Relaxed structures from a DFT study of gaseous Cu(acac)(CO); name: (acetylacetonato)(carbonyl)copper

They can include metastable forms and fragments. An ion may have rearranged or come apart. Learned potentials proposed many of the starting structures.

The neutral form of Cu(acac)(CO) (6 C, 1 Cu, 7 H and 3 O atoms, singlet), relaxed in ωB97X-D3(BJ):
17
pbc="F F F"
Cu -0.878 -0.101 -2.098
C 2.189 1.648 0.218
C 0.985 0.812 -0.157
O 0.639 0.883 -1.378
C 0.354 0.041 0.841
C -0.772 -0.787 0.658
C -1.322 -1.546 1.846
O -1.396 -0.971 -0.434
H 1.978 2.702 -0.016
H 3.044 1.341 -0.405
H 2.458 1.556 1.279
H 0.775 0.09 1.845
H -2.372 -1.254 1.999
H -0.753 -1.364 2.768
H -1.314 -2.622 1.616
C -1.586 -0.186 -3.77
O -2.028 -0.242 -4.812

The cation of Cu(acac)(CO) (6 C, 1 Cu, 7 H and 3 O atoms, charge +1, doublet), relaxed in ωB97X-D3(BJ):
17
pbc="F F F"
Cu -0.833 -0.253 -2.254
C 2.162 1.722 0.239
C 1.01 0.861 -0.179
O 0.662 0.802 -1.364
C 0.317 0.099 0.874
C -0.83 -0.805 0.681
C -1.379 -1.489 1.895
O -1.328 -1 -0.434
H 1.824 2.464 0.981
H 2.59 2.232 -0.632
H 2.932 1.102 0.728
H 0.691 0.213 1.896
H -1.71 -0.736 2.629
H -0.588 -2.086 2.377
H -2.22 -2.136 1.618
C -1.462 -0.44 -4.002
O -1.839 -0.552 -5.054

The anion of Cu(acac)(CO) (6 C, 1 Cu, 7 H and 3 O atoms, charge -1, doublet), relaxed in ωB97X-D3(BJ):
17
pbc="F F F"
Cu -0.899 -0.177 -2.237
C 2.202 1.659 0.232
C 0.997 0.805 -0.148
O 0.659 0.85 -1.355
C 0.373 0.048 0.874
C -0.755 -0.788 0.683
C -1.306 -1.531 1.896
O -1.361 -0.989 -0.396
H 1.988 2.709 -0.022
H 3.066 1.344 -0.375
H 2.462 1.587 1.298
H 0.788 0.117 1.882
H -2.359 -1.243 2.041
H -0.742 -1.326 2.819
H -1.287 -2.613 1.691
C -1.727 -0.134 -3.881
O -2.1 -0.318 -5.002
